Relaxed structures: amorphous SiO2/HfO2 with an oxide layer of 50% B and 50% Ga

Each slab has the added oxide between SiO2 below and HfO2 above. Learned potentials melted, quenched and relaxed it. DFT then relaxed only its middle, for up to 12 steps.

A slab (B4Ga4Hf24O108Si24), relaxed in r2SCAN:
164
Lattice="10.5 0 0 0 10.5 0 0 0 29" pbc="T T F"
O 6.786 10.088 5.426
O 9.535 0.22 5.631
O 4.285 0.281 5.619
O 1.712 0.873 5.554
O 4.627 8.132 5.685
O 4.343 5.45 5.932
O 7.779 2.079 5.985
O 3.583 2.873 5.978
O 2.183 6.984 6
Si 5.308 9.598 6.036
Si 8.001 0.454 6.163
Si 3.167 1.306 6.186
O 9.868 6.897 6.31
Si 0.483 0.132 6.365
Si 3.774 6.914 6.396
O 8.024 4.979 6.577
O 0.832 9.074 6.639
Si 4.42 4.039 6.76
Si 0.841 7.464 6.788
Si 7.532 3.424 6.909
O 5.934 3.531 6.967
Si 8.569 6.41 7.199
O 7.524 7.674 7.441
O 5.565 9.463 7.633
O 7.997 10.326 7.693
O 0.487 0.898 7.812
O 3.092 1.121 7.792
O 3.866 6.94 8.041
Si 7.041 9.083 8.195
O 8.294 2.97 8.26
O 3.903 4.361 8.274
O 1.005 6.893 8.312
O 9.058 6.115 8.71
Si 1.804 0.98 8.757
Si 3.947 5.738 9.148
Si 0.036 5.902 9.281
O 10.415 4.227 9.47
Si 9.047 3.264 9.683
O 2.281 10.186 9.653
O 1.58 2.18 9.848
O 7.219 8.812 9.753
O 5.288 6.061 10.027
O 2.72 5.768 10.22
O 4.943 9.832 10.246
O 9.154 1.786 10.426
O 8.071 4.096 10.683
O 0.152 6.587 10.726
Si 3.541 10.426 10.675
O 3.804 1.525 10.832
Si 6.317 9.393 10.963
Si 2.434 2.277 11.248
O 7.148 0.164 11.55
Si 5.548 6.532 11.573
Si 8.672 0.81 11.663
O 2.666 3.755 11.799
Si 2.798 5.351 11.797
O 5.817 8.115 11.847
O 9.639 10.021 11.834
O 6.9 5.904 12.139
O 3.043 9.865 12.118
Si 7.977 4.72 12.163
Si 0.051 6.369 12.312
O 1.746 1.375 12.44
O 4.221 5.929 12.362
O 9.453 5.224 12.632
B 1.993 0.031 12.722
O 1.593 5.919 12.759
O 8.831 1.662 13.033
O 10.136 7.711 13.048
Si 10.121 9.323 13.242
O 7.365 3.708 13.262
O 4.925 2.346 13.406
O 1.13 9.829 13.482
Si 8.178 2.609 14.159
O 5.953 9.889 14.283
Ga 4.968 0.88 14.449
O 9.188 9.712 14.46
O 3.23 0.244 14.844
O 2.76 3.733 14.834
Hf 4.869 3.685 14.853
O 7.102 1.766 15.104
B 5.813 8.806 15.057
O 9.134 3.355 15.194
O 4.386 5.698 15.281
O 6.94 7.999 15.331
O 1.992 7.728 15.408
Hf 2.325 5.822 15.505
O 4.728 8.345 15.724
Hf 2.403 1.955 15.752
O 6.485 4.503 15.803
Ga 3.018 9.139 15.794
Ga 8.287 9.223 15.889
O 4.476 2.129 16.055
O 0.67 4.934 16.101
O 0.942 0.729 16.309
Hf 5.951 6.429 16.408
B 7.34 1.445 16.462
Ga 8.217 4.167 16.579
O 7.361 0.146 16.823
O 7.851 5.9 17.289
O 7.59 2.454 17.352
O 2.656 5.659 17.506
O 8.747 8.661 17.51
O 2.199 2.715 17.637
O 2.912 9.767 17.554
Hf 0.996 4.47 17.962
O 5.147 6.581 18.14
Hf 0.956 0.129 18.189
O 9.533 4.054 18.166
O 5.689 9.087 18.6
O 0.537 8.764 18.725
O 10.097 1.359 18.871
O 0.224 6.377 18.855
Hf 7.567 9.416 18.89
B 1.006 7.549 19.029
O 4.784 1.066 19.115
O 4.71 4.061 19.145
Hf 3.755 5.764 19.218
Hf 8.645 5.951 19.154
Hf 4.013 9.824 19.224
Hf 8.521 2.425 19.254
Hf 3.528 2.543 19.264
O 2.279 7.462 19.629
O 2.259 0.692 19.699
O 7.507 0.763 19.735
O 2.154 4.257 19.744
O 7.667 4.281 19.783
O 7.657 7.583 19.757
O 3.521 2.466 21.378
O 8.772 2.462 21.374
O 3.522 5.965 21.376
O 8.771 5.961 21.375
O 3.521 9.463 21.377
O 8.771 9.461 21.375
O 0.993 2.462 21.573
O 6.244 2.462 21.572
O 0.993 5.964 21.571
O 6.242 5.962 21.57
O 0.993 9.464 21.572
O 6.242 9.462 21.57
Hf 2.105 0.713 21.861
Hf 7.356 0.712 21.857
Hf 2.106 4.215 21.861
Hf 7.357 4.212 21.857
Hf 2.107 7.714 21.86
Hf 7.356 7.713 21.857
Hf 4.771 2.462 22.962
Hf 10.018 2.462 22.96
Hf 4.769 5.961 22.96
Hf 10.018 5.961 22.96
Hf 4.77 9.461 22.961
Hf 10.02 9.461 22.961
O 3.472 0.715 23.335
O 8.721 0.715 23.332
O 3.472 4.219 23.336
O 8.722 4.214 23.333
O 3.473 7.715 23.336
O 8.722 7.713 23.332
O 0.664 0.711 23.384
O 5.914 0.712 23.383
O 0.663 4.212 23.383
O 5.914 4.211 23.382
O 0.664 7.712 23.384
O 5.915 7.711 23.38

A slab (B4Ga4Hf24O108Si24), relaxed in r2SCAN:
164
Lattice="10.5 0 0 0 10.5 0 0 0 29" pbc="T T F"
O 10.209 9.089 5.508
O 7.659 10.104 5.498
O 9.969 1.146 5.595
O 5.818 1.536 5.613
O 5.078 9.391 5.573
O 4.571 6.675 5.689
O 2.568 8.235 5.708
O 1.618 2.688 5.858
Si 9.177 10.267 6.028
Si 6.171 0 6.074
O 4.926 4.071 6.06
O 2.42 5.132 6.099
O 7.561 3.459 6.247
Si 4.148 8.184 6.162
Si 1.2 8.951 6.222
O 1.77 10.483 6.234
Si 0.911 1.338 6.364
Si 6.017 2.934 6.452
Si 4.015 5.354 6.477
Si 1.333 4.062 6.693
O 10.188 4.301 6.7
Si 8.727 3.839 7.337
O 0.701 8.116 7.526
O 6.209 0.022 7.704
O 9.097 10.41 7.668
O 4.386 8.223 7.785
O 0.667 1.459 7.964
O 5.759 2.565 8.023
O 4.184 5.686 8.086
O 1.819 3.884 8.214
O 8.077 5.046 8.198
O 8.884 2.545 8.31
Si 9.695 1.157 8.554
Si 5.887 1.155 8.814
Si 4.749 7.035 8.845
O 6.361 6.863 9.055
Si 0.97 7.788 9.061
O 1.244 6.219 9.17
O 4.481 0.729 9.541
Si 7.449 5.776 9.494
O 2.261 8.671 9.478
Si 1.524 4.683 9.572
O 9.707 0.747 10.121
O 6.894 1.431 10.059
O 10.392 8.313 10.102
O 8.612 6.577 10.234
O 0.143 4.177 10.299
O 4.258 7.305 10.336
O 2.683 4.531 10.668
O 6.852 4.826 10.662
Si 3.049 8.273 10.82
Si 9.183 7.82 11.029
Si 4.048 0.575 11.092
O 8.298 9.162 11.161
O 2.768 1.519 11.407
Si 9.159 0.027 11.485
O 3.589 9.595 11.523
Si 6.721 1.578 11.69
Si 10.427 4.042 11.888
O 2.229 7.382 11.853
O 5.317 0.867 12.048
Ga 2.7 5.615 12.089
O 8.895 4.178 12.248
Si 7.279 4.451 12.188
O 8.103 0.98 12.261
O 0.602 2.682 12.418
O 6.563 3.021 12.398
O 9.578 7.286 12.502
O 10.346 10.124 12.505
Si 2.077 2.122 12.721
O 0.769 5.265 12.718
O 4.146 5.632 13.109
O 6.965 5.499 13.375
O 3.056 3.139 13.468
Si 0.008 6.515 13.577
Ga 4.541 7.16 13.821
O 1.829 0.917 13.857
O 5.138 8.756 14.019
O 1.071 7.566 14.162
Hf 0.696 9.499 14.18
B 2.868 0.589 14.773
B 3.534 2.98 14.822
O 9.655 5.889 14.766
O 6.503 0.481 15.14
O 4.826 3.578 15.137
O 2.685 9.776 15.102
O 3.735 1.518 15.169
Hf 7.72 5.748 15.227
O 7.995 3.567 15.303
O 7.461 7.761 15.314
Ga 6.268 9.211 15.424
O 3.748 6.841 15.56
O 9.918 9.438 15.568
O 2.629 3.703 15.743
Hf 6.258 2.211 15.857
B 8.845 2.972 16.216
Ga 3.448 8.557 16.334
Hf 4.101 5.109 16.424
O 10.137 3.253 16.451
O 6.201 5.154 16.551
Hf 8.876 8.339 16.92
O 5.119 8.876 16.933
O 8.123 2.041 16.957
O 8.354 6.304 17.338
Hf 1.381 3.404 17.361
O 2.107 8.639 17.458
O 7.437 9.46 17.499
O 2.362 1.785 17.63
O 5.689 2.067 17.739
O 2.376 5.147 17.727
O 4.766 5.931 18.299
Hf 6.828 5.671 18.489
O 9.97 8.549 18.509
Hf 7.427 1.995 18.877
Hf 5.926 9.232 18.865
Hf 1.24 8.879 19.121
O 4.306 10.355 19.12
O 9.437 1.942 19.215
Hf 3.325 1.517 19.305
O 7.074 3.895 19.5
Hf 3.281 5.476 19.483
O 0.911 3.269 19.561
O 3.558 3.562 19.629
O 6.638 7.363 19.551
O 6.923 0.267 19.722
O 1.653 0.315 19.752
O 1.973 7.104 19.768
B 10.45 2.36 19.929
O 0.115 1.961 21.326
O 5.365 1.964 21.331
O 0.12 5.464 21.329
O 5.368 5.462 21.33
O 0.117 8.966 21.329
O 5.368 8.965 21.331
O 2.643 1.963 21.528
O 7.894 1.962 21.526
O 2.647 5.462 21.527
O 7.896 5.463 21.524
O 2.646 8.963 21.527
O 7.895 8.963 21.533
Hf 1.532 0.212 21.812
Hf 6.783 0.213 21.816
Hf 1.533 3.713 21.813
Hf 6.782 3.712 21.813
Hf 1.534 7.213 21.813
Hf 6.784 7.212 21.815
Hf 4.118 1.962 22.918
Hf 9.369 1.961 22.914
Hf 4.12 5.461 22.916
Hf 9.369 5.461 22.914
Hf 4.12 8.963 22.916
Hf 9.372 8.961 22.917
O 0.168 0.213 23.286
O 2.974 0.213 23.339
O 5.416 0.214 23.288
O 8.226 0.214 23.341
O 0.165 3.712 23.284
O 2.973 3.713 23.342
O 5.415 3.711 23.287
O 8.224 3.713 23.337
O 0.167 7.214 23.285
O 2.976 7.213 23.338
O 5.417 7.211 23.287
O 8.226 7.21 23.341

A slab (B4Ga4Hf24O108Si24), relaxed in r2SCAN:
164
Lattice="10.5 0 0 0 10.5 0 0 0 29" pbc="T T F"
O 7.376 3.233 5.143
O 6.539 0.26 5.551
Si 7.037 1.801 5.928
O 9.09 5.178 6.043
O 6.461 5.6 6.097
Si 7.638 4.477 6.184
O 8.537 1.467 6.456
O 10.352 9.984 6.513
O 4.227 7.091 6.557
O 6.605 8.215 6.616
O 0.634 2.072 6.736
O 5.668 2.308 6.668
O 10.481 7.232 6.771
Si 6.073 9.755 6.768
Si 5.798 6.813 6.926
O 4.453 9.65 6.905
Si 9.944 0.983 7.043
O 2.06 8.692 7.038
O 3.15 3.108 7.133
O 0.946 4.693 7.145
Si 10.15 5.696 7.169
Si 0.469 8.68 7.288
Si 3.575 8.362 7.375
Si 1.544 3.213 7.474
O 7.687 3.846 7.682
Si 4.573 2.698 7.794
O 6.627 10.364 8.184
O 5.784 6.479 8.534
O 9.738 0.863 8.643
O 5.279 3.87 8.709
O 9.519 5.755 8.662
O 4.537 1.378 8.75
O 0.088 8.867 8.871
O 3.736 7.984 8.964
O 1.504 2.949 9.062
Si 6.876 3.673 9.067
Si 5.978 0.838 9.315
O 7.003 2.106 9.495
Si 5.073 7.344 9.713
Si 10.087 10.181 9.664
O 7.53 4.715 10.115
Si 8.848 5.703 10.142
O 6.235 8.313 10.286
O 0.864 0.394 10.398
Si 1.101 2.03 10.392
O 8.698 9.755 10.377
O 5.644 0.203 10.742
O 8.462 7.17 10.675
O 10.195 2.609 10.939
Si 7.719 8.572 10.941
O 4.557 6.436 10.976
O 9.865 5.145 11.258
O 2.248 2.245 11.529
B 5.582 0.857 11.948
O 5.743 2.188 12.047
Si 9.919 3.739 12.071
O 3.037 4.597 12.117
Si 3.631 6.051 12.213
O 7.593 9.033 12.483
O 2.663 7.299 12.671
Si 2.248 3.303 12.756
O 8.615 3.406 12.895
O 5.514 0.026 13.052
O 0.725 3.776 13.053
Ga 6.952 2.846 13.203
Si 6.961 10.033 13.591
O 4.279 6.102 13.844
O 7.693 1.029 13.874
O 6.096 4.224 13.972
O 2.92 2.735 14.093
Si 3.178 7.403 14.222
O 3.927 8.681 14.738
Si 5.157 5.018 14.941
O 6.797 9.112 14.909
O 9.378 9.464 14.913
Ga 8.832 1.595 15.245
B 0.035 10.117 15.23
O 2.104 6.894 15.322
O 0.063 0.976 15.358
B 3.327 2.902 15.419
O 1.13 9.318 15.543
O 8.296 3.267 15.685
O 4.045 4.09 15.677
O 5.792 6.145 15.888
Si 1.017 7.82 16.139
O 5.772 0.564 16.234
Hf 5.14 9.22 16.226
O 10.105 7.075 16.313
Ga 8.22 9.209 16.296
O 3.023 2.005 16.366
O 8.287 0.682 16.818
B 8.278 4.015 16.797
O 6.786 8.472 17.293
O 7.146 4.361 17.529
O 9.403 4.368 17.54
O 4.43 7.723 17.719
O 1.523 7.804 17.732
Hf 6.274 6.365 17.856
Ga 2.962 1.127 17.98
O 9.095 9.245 18.015
O 4.35 10.267 18.024
Hf 6.472 0.855 18.075
O 1.407 5.162 18.127
O 1.296 0.163 18.158
O 4.629 5.2 18.228
Hf 10.154 6.276 18.193
Hf 9.81 0.765 18.371
Hf 3.014 6.372 18.457
O 5.379 2.297 18.604
O 8.199 6.568 18.574
O 8.045 1.906 19
O 10.456 2.462 19.138
O 2.879 2.557 19.203
Hf 8.3 3.84 19.391
Hf 1.295 3.75 19.614
Hf 4.671 3.757 19.606
Hf 8.147 8.388 19.607
Hf 4.648 8.911 19.58
Hf 1.284 9.078 19.579
O 6.204 7.522 19.703
O 10.215 7.636 19.733
O 6.538 10.083 19.791
O 2.937 7.699 19.891
O 9.99 4.921 20.036
O 6.525 4.646 20.055
O 2.998 5.006 20.116
O 2.982 10.186 20.14
O 10.022 10.249 20.094
O 1.254 3.757 21.709
O 4.748 3.758 21.707
O 8.251 3.762 21.703
O 1.248 9.008 21.705
O 4.757 9.009 21.703
O 8.247 9.01 21.706
O 1.25 1.033 21.905
O 4.753 1.033 21.899
O 8.251 1.038 21.89
O 1.253 6.283 21.901
O 4.751 6.285 21.897
O 8.25 6.286 21.898
Hf 3.002 5.168 22.193
Hf 6.5 5.17 22.188
Hf 10 5.172 22.188
Hf 3 10.421 22.188
Hf 6.503 10.418 22.188
Hf 9.998 10.421 22.189
Hf 1.251 2.506 23.293
Hf 4.753 2.503 23.29
Hf 8.251 2.505 23.285
Hf 1.251 7.754 23.288
Hf 4.752 7.754 23.288
Hf 8.25 7.755 23.289
O 3.002 1.355 23.716
O 6.505 1.353 23.713
O 9.996 1.357 23.716
O 3 3.796 23.667
O 6.499 3.795 23.658
O 9.999 3.798 23.66
O 3.003 6.607 23.716
O 6.499 6.604 23.715
O 10.001 6.606 23.714
O 3.001 9.047 23.657
O 6.5 9.047 23.664
O 9.996 9.048 23.661

A slab (B4Ga4Hf24O108Si24), relaxed in r2SCAN:
164
Lattice="10.5 0 0 0 10.5 0 0 0 29" pbc="T T F"
O 6.931 1.698 5.338
O 6.355 4.455 5.567
O 7.755 9.486 5.562
O 8.863 3.273 5.686
O 6.727 7.056 5.837
O 9.401 7.14 5.925
Si 7.271 3.165 5.981
Si 6.895 0.259 6.139
O 5.298 10.439 6.141
O 0.881 2.665 6.175
Si 8.002 7.991 6.223
O 4.234 6.1 6.252
Si 5.842 5.8 6.382
O 1.516 6.285 6.39
O 3.029 1.208 6.759
Si 10.006 3.238 6.824
O 3.01 3.944 6.782
Si 10.464 6.344 6.931
Si 2.876 5.554 6.975
Si 2.219 2.569 7.093
Si 4.367 0.51 7.345
O 10.113 4.796 7.269
O 7.133 3.147 7.594
O 7.339 0.576 7.698
O 8.03 8.326 7.808
O 6.109 5.636 7.97
O 9.803 2.257 8.142
O 5.075 1.674 8.247
O 4.183 9.731 8.307
O 10.271 7.116 8.354
Si 6.678 1.872 8.465
O 2.779 5.827 8.575
O 1.797 2.549 8.673
Si 8.895 7.682 9.013
Si 6.468 6.358 9.345
O 5.821 7.834 9.313
Si 0.377 2.217 9.388
O 8.057 6.444 9.614
Si 4.585 8.831 9.585
O 6.98 1.934 10.026
O 3.348 7.914 10.016
O 0.385 0.75 10.066
Si 2.657 6.467 10.073
O 9.012 8.847 10.096
O 5.944 5.426 10.515
O 0.163 3.295 10.592
O 1.21 6.837 10.735
O 4.986 9.745 10.845
O 3.432 5.458 11.145
O 5.04 3.174 11.406
Si 6.397 2.26 11.508
Si 4.886 4.789 11.517
Si 0.339 0.309 11.638
Si 8.743 8.973 11.692
O 1.201 9.426 11.78
Si 0.83 7.837 12.008
O 7.185 8.923 12.12
O 9.318 10.431 12.093
O 7.598 3.005 12.237
Si 0.445 3.204 12.214
Si 5.83 9.844 12.214
O 9.708 7.811 12.31
O 6.134 0.918 12.359
O 0.747 1.617 12.505
O 1.703 4.043 12.74
B 8.306 3.995 12.819
O 9.658 3.857 12.973
O 5.275 5.242 13.02
O 7.7 5.114 13.296
O 1.636 7.235 13.252
Ga 2.143 5.561 13.526
O 4.994 9.303 13.488
B 6.434 5.42 13.756
O 3.087 5.572 15.025
O 6.362 5.921 14.988
Si 4.469 9.676 14.984
O 3.002 10.27 15.048
O 8.742 1.522 15.135
O 5.582 0.246 15.538
B 9.265 2.628 15.676
Ga 6.149 7.362 15.937
O 4.552 8.312 15.925
O 0.155 10.053 15.851
O 0.076 2.811 16.044
O 8.399 3.679 16.15
O 7.542 8.567 16.166
Hf 8.806 10.336 16.249
O 0.76 5.474 16.276
Si 2.364 5.204 16.405
Ga 1.836 10.181 16.404
Ga 9.575 5.034 16.68
B 5.803 0.783 16.759
O 2.78 3.668 16.813
O 7.073 1.013 17.206
O 4.832 1.093 17.682
O 2.89 6.195 17.652
O 8.78 6.377 17.72
O 2.093 1.121 17.779
O 5.86 6.691 17.785
O 2.418 9.102 17.801
O 9.375 1.349 17.93
Hf 0.644 2.526 17.97
O 5.802 3.618 18.036
O 9.162 9.294 17.994
O 5.79 9.172 18.126
Hf 4.071 8.073 18.193
Hf 7.709 2.819 18.276
Hf 3.877 2.851 18.343
Hf 7.567 8.162 18.323
O 9.641 3.961 18.422
O 1.807 3.731 19.091
Hf 5.815 5.341 19.404
Hf 5.718 0.149 19.542
Hf 9.404 0.042 19.592
Hf 2.363 5.539 19.575
Hf 9.185 5.591 19.563
Hf 2.186 10.461 19.562
O 4.112 4.346 19.72
O 7.537 4.321 19.703
O 3.991 9.485 19.779
O 0.503 1.539 19.929
O 7.392 1.639 19.888
O 0.53 6.391 19.913
O 4.05 6.855 19.9
O 0.544 9.47 19.889
O 7.515 9.574 19.862
O 3.967 1.575 19.98
O 7.533 6.848 19.965
O 2.264 0.42 21.645
O 5.767 0.421 21.645
O 9.262 0.414 21.642
O 2.258 5.669 21.643
O 5.765 5.671 21.64
O 9.268 5.664 21.641
O 2.265 2.945 21.834
O 5.764 2.947 21.831
O 9.264 2.94 21.837
O 2.264 8.195 21.834
O 5.764 8.197 21.832
O 9.266 8.192 21.834
Hf 0.515 1.827 22.126
Hf 4.014 1.83 22.126
Hf 7.513 1.827 22.127
Hf 0.514 7.075 22.127
Hf 4.013 7.081 22.123
Hf 7.513 7.079 22.122
Hf 2.264 4.413 23.225
Hf 5.764 4.414 23.222
Hf 9.264 4.412 23.225
Hf 2.265 9.662 23.227
Hf 5.765 9.663 23.225
Hf 9.264 9.661 23.225
O 0.512 0.452 23.597
O 4.014 0.455 23.597
O 7.515 0.454 23.601
O 0.511 5.703 23.602
O 4.012 5.705 23.593
O 7.514 5.706 23.593
O 7.513 8.513 23.648
O 0.515 3.262 23.652
O 4.015 3.264 23.651
O 7.511 3.264 23.652
O 0.515 8.511 23.653
O 4.015 8.513 23.653

A slab (B4Ga4Hf24O108Si24), relaxed in r2SCAN:
164
Lattice="10.5 0 0 0 10.5 0 0 0 29" pbc="T T F"
O 0.493 5.216 5.345
O 2.573 7.153 5.533
O 10.473 7.84 5.788
O 10.097 2.412 5.949
Si 1.056 6.641 5.971
O 5.292 7.533 6.053
O 3.752 9.564 6.085
O 7.954 8.522 6.198
Si 0.107 3.94 6.337
O 7.368 5.939 6.413
Si 3.743 7.962 6.385
O 5.491 1.182 6.552
Si 6.806 7.455 6.669
Si 9.496 8.738 6.741
O 10.063 10.273 6.675
O 2.925 1.389 6.824
Si 4.159 0.345 6.977
O 1.523 3.655 7.041
O 8.011 1.134 7.085
Si 9.605 1.288 7.057
O 6.892 3.44 7.206
O 9.396 4.462 7.275
Si 7.82 4.749 7.438
Si 6.64 1.864 7.483
O 1.114 6.364 7.563
Si 2.595 2.684 7.715
O 3.295 7.754 7.95
O 3.906 3.559 8.034
O 6.683 7.696 8.28
O 9.544 8.254 8.302
O 5.128 5.672 8.502
O 4.412 10.347 8.514
O 10.08 1.79 8.551
Si 2.109 6.927 8.695
O 6.284 1.548 9.048
O 7.615 5.301 8.957
O 2.072 2.208 9.151
Si 4.027 4.717 9.155
Si 6.416 6.373 9.165
O 2.722 5.62 9.42
Si 5.383 0.389 9.67
Si 0.586 2.17 9.795
O 1.107 7.606 9.774
Si 10.002 7.939 9.831
O 6.4 9.864 10.401
O 4.46 4.093 10.588
O 8.987 6.957 10.644
O 4.398 1.038 10.735
O 6.336 6.789 10.702
O 0.494 3.466 10.829
O 9.901 9.232 10.752
O 0.354 1.009 10.862
Si 7.663 7 11.644
Si 9.936 10.492 11.691
Si 7.005 9.976 11.912
O 8.383 0.379 11.998
Si 4.126 4.055 12.189
Si 4.452 1.016 12.33
Si 1.087 3.668 12.351
O 2.527 4.404 12.353
O 7.444 8.48 12.356
O 3.059 0.269 12.719
O 7.715 5.86 12.731
O 5.797 0.183 12.786
O 4.381 2.553 12.805
O 4.939 5.104 13.055
O 0.327 10.345 13.062
O 1.301 2.261 13.166
O 0.144 4.624 13.272
Si 1.675 0.706 13.414
Ga 6.582 4.936 13.82
O 7.137 3.19 13.86
O 1.182 7.307 13.958
B 8.143 2.664 14.541
Si 9.919 4.78 14.717
O 8.224 1.311 14.806
O 2.064 0.256 14.946
Ga 2.061 6.068 14.94
O 8.974 6.036 14.954
B 0.771 8.068 15.02
O 9.201 3.399 15.076
O 10.033 8.687 15.175
O 3.351 5.082 15.628
O 6.389 5.31 15.64
O 0.655 5.101 15.819
Hf 8.982 10.46 15.915
Ga 8.737 7.402 16.038
O 7.581 8.902 16.018
B 1.478 0.494 16.123
O 1.609 7.945 16.125
O 0.301 1.215 16.228
B 3.347 3.989 16.453
O 2.435 2.998 16.593
O 2.008 0.089 17.36
O 4.403 4.01 17.404
Hf 6.201 5.27 17.48
O 7.566 6.928 17.532
O 7.82 0.454 17.552
O 10.041 7.054 17.633
O 10.004 9.829 17.646
O 5.065 7.214 17.681
Hf 6.421 8.794 17.738
O 5.275 0.074 17.788
O 6.98 3.346 17.907
O 10.021 3.542 17.858
Hf 0.686 5.291 17.926
Hf 1.115 2.159 18.001
Hf 1.074 8.608 18.028
Ga 6.492 1.588 18.3
O 2.097 6.666 18.408
O 1.914 4.009 18.881
Hf 3.815 0.049 19.204
Hf 9.011 0.011 19.281
O 2.66 1.686 19.286
Hf 3.771 3.466 19.302
Hf 8.598 3.539 19.294
Hf 8.767 6.995 19.292
Hf 3.85 7.166 19.271
O 7.727 8.828 19.269
O 2.63 8.934 19.273
O 7.611 5.3 19.378
O 10.413 1.58 19.614
O 7.807 1.686 19.707
O 5.107 1.856 19.669
O 4.742 5.295 19.685
O 10.17 5.391 19.71
O 5.088 8.81 19.735
O 10.324 8.67 19.781
O 3.88 0.027 21.385
O 9.13 0.024 21.381
O 3.88 3.531 21.387
O 9.132 3.525 21.377
O 3.879 7.027 21.388
O 9.129 7.024 21.378
O 1.16 0.023 21.584
O 6.41 0.023 21.571
O 1.161 3.522 21.581
O 6.41 3.523 21.572
O 1.16 7.025 21.583
O 6.407 7.021 21.579
Hf 0.047 1.773 21.866
Hf 5.295 1.773 21.862
Hf 0.048 5.273 21.863
Hf 5.293 5.271 21.87
Hf 0.046 8.772 21.866
Hf 5.295 8.773 21.865
Hf 2.634 0.023 22.973
Hf 7.881 0.021 22.963
Hf 2.632 3.523 22.974
Hf 7.883 3.521 22.962
Hf 2.632 7.023 22.974
Hf 7.884 7.02 22.964
O 3.93 1.776 23.339
O 9.178 1.776 23.337
O 3.93 5.274 23.349
O 9.179 5.271 23.334
O 3.932 8.776 23.343
O 9.179 8.769 23.337
O 1.487 1.773 23.398
O 6.737 1.771 23.386
O 1.487 5.274 23.393
O 6.737 5.269 23.392
O 1.488 8.774 23.397
O 6.738 8.774 23.387

A slab (B4Ga4Hf24O108Si24), relaxed in r2SCAN:
164
Lattice="10.5 0 0 0 10.5 0 0 0 29" pbc="T T F"
O 1.396 0.926 5.461
O 4.021 1.155 5.503
O 2.792 8.955 5.508
O 6.609 2.054 5.657
O 0.823 3.657 5.767
Si 2.76 0.124 5.922
O 9.337 1.757 5.909
O 4.731 3.863 6.032
O 4.261 6.503 5.958
Si 0.438 2.083 6.151
Si 5.057 2.26 6.189
Si 2.963 7.455 6.339
O 1.676 6.366 6.356
O 9.622 5.495 6.568
Si 7.914 2.068 6.662
Si 0.707 5.04 6.705
Si 5.08 5.308 6.757
O 6.716 5.609 6.769
Si 8.201 5.135 7.338
O 8.079 3.522 7.366
O 2.84 0.066 7.541
O 0.707 1.94 7.733
O 5.08 1.998 7.802
O 3.342 8.028 7.816
O 7.493 1.018 7.852
O 5.368 9.921 8.116
O 1.086 4.467 8.217
O 4.499 5.243 8.286
Si 3.788 9.513 8.309
Si 6.01 0.874 8.531
O 8.447 5.785 8.795
Si 0.792 3.009 8.936
O 9.654 8.13 9.243
O 2.498 3.092 9.388
Si 3.748 4.218 9.431
O 5.069 3.437 9.939
Si 9.137 6.688 9.887
O 3.622 9.518 9.952
O 5.883 1.036 10.135
O 10.347 3.065 10.222
Si 9.93 9.199 10.431
O 10.327 5.742 10.498
O 0.721 10.164 10.469
O 3.405 5.264 10.618
O 8.666 10.171 10.869
Si 5.331 2.29 11.02
O 8.03 7.022 11.058
Si 9.945 4.329 11.205
O 8.339 4.342 11.316
O 4.347 7.503 11.538
Si 3.803 9.016 11.5
O 10.126 8.149 11.706
Si 4.267 5.917 11.835
O 4.031 2.197 11.959
O 6.5 2.74 12.019
O 5.8 5.311 11.998
Si 1.192 10.32 12.061
Si 6.999 4.245 12.247
O 2.341 9.191 12.242
O 1.784 1.253 12.447
Si 8.753 7.592 12.401
O 4.863 9.866 12.403
Si 8.698 10.348 12.498
O 0.18 4.283 12.682
O 10.291 10.297 12.924
O 7.951 8.912 13.005
Si 3.103 1.79 13.22
O 3.398 5.642 13.151
O 8.076 1.012 13.378
Ga 2.015 4.664 13.647
O 7.716 4.34 13.697
O 8.922 6.688 13.66
B 4.901 10.322 13.725
O 3.902 0.713 14.116
Ga 9.669 5.122 14.139
O 2.621 3.017 14.206
O 5.849 10.002 14.613
O 0.866 5.745 14.657
Ga 7.099 8.713 14.924
Ga 8.858 0.731 15.006
O 10.387 1.603 15.144
B 7.561 4.26 15.105
O 6.2 7.201 15.38
O 8.867 4.418 15.629
O 8.638 9.546 15.598
O 6.405 4.075 15.67
O 2.198 7.698 16.048
Si 1.558 6.235 16.119
O 2.609 5.007 16.22
B 0.546 1.212 16.279
O 1.917 1.049 16.372
B 5.277 7.181 16.397
Hf 2.546 3.095 16.729
O 4.651 8.365 16.825
O 4.995 6.081 17.196
O 4.428 2.951 17.308
O 0.581 3.217 17.287
O 0.415 6.08 17.293
Hf 2.602 9.278 17.344
O 10.309 0.767 17.355
O 7.502 0.365 17.637
O 7.821 3.064 17.613
O 7.536 8.331 17.598
O 4.177 0.147 17.701
Hf 6.099 4.187 17.712
O 7.736 5.557 17.729
O 0.643 8.84 17.803
Hf 9.439 4.308 17.884
Hf 9.216 9.518 17.908
Hf 5.919 9.578 18.045
O 2.455 2.748 18.807
O 2.734 8.1 18.902
Hf 0.692 1.692 19.088
Hf 4.179 1.652 19.078
Hf 7.714 1.726 19.135
Hf 4.167 6.664 19.13
Hf 7.593 6.93 19.115
Hf 0.705 7.088 19.116
O 5.933 2.775 19.276
O 5.755 8.031 19.345
O 9.346 8.03 19.326
O 9.52 2.847 19.383
O 2.27 0.329 19.509
O 5.852 5.441 19.542
O 9.606 5.557 19.522
O 2.399 5.698 19.542
O 9.357 0.249 19.569
O 5.902 0.293 19.637
O 0.652 1.453 21.215
O 4.162 1.453 21.217
O 7.651 1.454 21.218
O 0.656 6.704 21.215
O 4.16 6.702 21.216
O 7.654 6.704 21.216
O 0.656 4.173 21.404
O 4.158 4.172 21.406
O 7.66 4.173 21.408
O 0.652 9.424 21.418
O 4.155 9.424 21.415
O 7.65 9.422 21.417
Hf 2.404 0.035 21.699
Hf 5.903 0.04 21.704
Hf 9.4 0.036 21.701
Hf 2.408 5.287 21.693
Hf 5.908 5.29 21.693
Hf 9.408 5.288 21.694
Hf 0.654 2.7 22.798
Hf 4.156 2.701 22.8
Hf 7.656 2.702 22.802
Hf 0.653 7.947 22.804
Hf 4.154 7.948 22.804
Hf 7.651 7.948 22.805
O 2.404 1.401 23.171
O 5.904 1.405 23.18
O 9.401 1.402 23.174
O 2.405 3.843 23.218
O 5.907 3.848 23.219
O 9.409 3.846 23.224
O 2.404 6.648 23.171
O 5.905 6.65 23.175
O 9.404 6.65 23.173
O 2.404 9.091 23.227
O 5.901 9.095 23.233
O 9.4 9.092 23.229
